Relaxed structures from a DFT study of CH3NH adsorbed on Mo(321)

They can include metastable forms and reference structures, such as a clean host or a free molecule. Learned potentials proposed many of the starting structures, and made any amorphous part.

A slab (CH4Mo66N), relaxed in rev-vdW-DF2 with the first 30 atoms held:
72
Lattice="9.9571 0 0 -1.9914 11.1768 0 0 0 25" pbc="T T F"
Mo 0 0 6
Mo 7.966 1.863 6
Mo 5.974 3.726 6
Mo 3.983 5.588 6
Mo 1.991 7.451 6
Mo 0 9.314 6
Mo 2.987 0.532 6.841
Mo 0.996 2.395 6.841
Mo 8.961 4.258 6.841
Mo 6.97 6.121 6.841
Mo 4.978 7.983 6.841
Mo 2.987 9.846 6.841
Mo 5.974 1.065 7.683
Mo 3.983 2.927 7.683
Mo 1.991 4.79 7.683
Mo 0 6.653 7.683
Mo 7.966 8.516 7.683
Mo 5.974 10.379 7.683
Mo 8.961 1.597 8.525
Mo 6.97 3.46 8.525
Mo 4.978 5.322 8.525
Mo 2.987 7.185 8.525
Mo 0.996 9.048 8.525
Mo -0.996 10.911 8.525
Mo 3.983 0.266 9.366
Mo 1.991 2.129 9.366
Mo 0 3.992 9.366
Mo 7.966 5.854 9.366
Mo 5.974 7.717 9.366
Mo 3.983 9.58 9.366
Mo 6.992 0.794 10.217
Mo 5.002 2.656 10.218
Mo 3.002 4.514 10.22
Mo 1.013 6.38 10.214
Mo -0.977 8.252 10.212
Mo 6.992 10.109 10.218
Mo 0.043 1.309 11.071
Mo 8.005 3.173 11.07
Mo 6.005 5.029 11.065
Mo 4.022 6.89 11.069
Mo 2.027 8.753 11.068
Mo 0.038 10.619 11.071
Mo 3.025 1.844 11.901
Mo 1.016 3.725 11.917
Mo -0.992 5.595 11.855
Mo 7.005 7.438 11.902
Mo 5.013 9.295 11.901
Mo 3.024 11.157 11.908
Mo 7.992 0.518 12.768
Mo 5.997 2.38 12.776
Mo 3.992 4.231 12.786
Mo 1.995 6.096 12.77
Mo 0.017 7.946 12.774
Mo 7.985 9.826 12.774
Mo 0.973 1.105 13.483
Mo 8.945 2.971 13.463
Mo 6.968 4.826 13.47
Mo 4.946 6.684 13.476
Mo 2.952 8.528 13.475
Mo 0.965 10.404 13.48
Mo 3.958 1.569 14.233
Mo 7.981 7.134 14.233
Mo 5.936 9.029 14.217
Mo 3.969 10.874 14.219
Mo 1.988 3.414 14.294
Mo -0.005 5.339 14.313
N 1.144 4.495 15.941
H 2.57 6.04 16.182
H 0.562 3.884 16.526
C 1.943 5.391 16.809
H 1.293 6.026 17.432
H 2.605 4.808 17.471

A slab (CH4Mo66N), relaxed in rev-vdW-DF2 with the first 30 atoms held:
72
Lattice="9.9571 0 0 -1.9914 11.1768 0 0 0 25" pbc="T T F"
Mo 0 0 6
Mo 7.966 1.863 6
Mo 5.974 3.726 6
Mo 3.983 5.588 6
Mo 1.991 7.451 6
Mo 0 9.314 6
Mo 2.987 0.532 6.841
Mo 0.996 2.395 6.841
Mo 8.961 4.258 6.841
Mo 6.97 6.121 6.841
Mo 4.978 7.983 6.841
Mo 2.987 9.846 6.841
Mo 5.974 1.065 7.683
Mo 3.983 2.927 7.683
Mo 1.991 4.79 7.683
Mo 0 6.653 7.683
Mo 7.966 8.516 7.683
Mo 5.974 10.379 7.683
Mo 8.961 1.597 8.525
Mo 6.97 3.46 8.525
Mo 4.978 5.322 8.525
Mo 2.987 7.185 8.525
Mo 0.996 9.048 8.525
Mo -0.996 10.911 8.525
Mo 3.983 0.266 9.366
Mo 1.991 2.129 9.366
Mo 0 3.992 9.366
Mo 7.966 5.854 9.366
Mo 5.974 7.717 9.366
Mo 3.983 9.58 9.366
Mo 6.989 0.801 10.212
Mo 5.001 2.658 10.219
Mo 3.009 4.52 10.217
Mo 1.019 6.382 10.219
Mo -0.981 8.24 10.221
Mo 6.986 10.106 10.214
Mo 0.036 1.302 11.068
Mo 8.004 3.167 11.07
Mo 6.017 5.035 11.071
Mo 4.022 6.898 11.069
Mo 2.022 8.755 11.065
Mo 0.039 10.616 11.069
Mo 3.021 1.844 11.902
Mo 1.033 3.706 11.908
Mo -0.957 5.57 11.9
Mo 6.99 7.449 11.917
Mo 4.982 9.32 11.853
Mo 3.023 11.163 11.902
Mo 7.982 0.495 12.775
Mo 5.994 2.374 12.774
Mo 4.009 4.245 12.769
Mo 2.015 6.106 12.777
Mo 0.007 7.957 12.791
Mo 7.969 9.823 12.77
Mo 0.96 1.077 13.476
Mo 8.931 2.953 13.48
Mo 6.948 4.828 13.481
Mo 4.962 6.7 13.465
Mo 2.986 8.552 13.47
Mo 0.962 10.41 13.478
Mo 3.945 1.577 14.217
Mo 1.977 3.422 14.218
Mo -0.024 5.296 14.234
Mo 3.999 10.859 14.232
Mo 7.964 7.138 14.292
Mo 5.976 9.063 14.312
N 7.157 8.259 15.932
H 7.821 8.98 16.243
H 5.858 6.813 16.766
C 6.539 7.606 17.106
H 5.959 8.325 17.708
H 7.306 7.146 17.751
